Relaxed crystal structures

ZrNbO3N (P21), relaxed in r2SCAN:
{"group": "P2_1", "cell": {"a": 5.075, "b": 5.112, "c": 5.311, "beta": 98.95}, "sites": [["Nb", "2a", 0.2892, 0.04, 0.9668], ["Zr", "2a", 0.7205, 0.9448, 0.5336], ["O", "2a", 0.0567, 0.2812, 0.1047], ["O", "2a", 0.9264, 0.6448, 0.3892], ["N", "2a", 0.4498, 0.7507, 0.2042], ["O", "2a", 0.5522, 0.2397, 0.2755]]}

YZr2NbO8 (I-42m), relaxed in r2SCAN:
{"group": "I-42m", "cell": {"a": 5.132, "c": 10.762}, "sites": [["Nb", "2a", 0, 0, 0], ["Y", "2b", 0, 0, 0.5], ["Zr", "4d", 0, 0.5, 0.25], ["O", "8i", 0.2174, 0.2174, 0.0947], ["O", "8i", 0.2213, 0.2213, 0.3392]]}

YZr2NbO8 (Fmm2), relaxed in r2SCAN:
{"group": "Fmm2", "cell": {"a": 7.117, "b": 7.399, "c": 10.774}, "sites": [["Nb", "4a", 0, 0, 0], ["Y", "4a", 0, 0, 0.5143], ["Zr", "8b", 0.25, 0.25, 0.2638], ["O", "8d", 0.2087, 0, 0.1054], ["O", "8c", 0, 0.2261, 0.9168], ["O", "8d", 0.231, 0, 0.3523], ["O", "8c", 0, 0.2126, 0.6745]]}
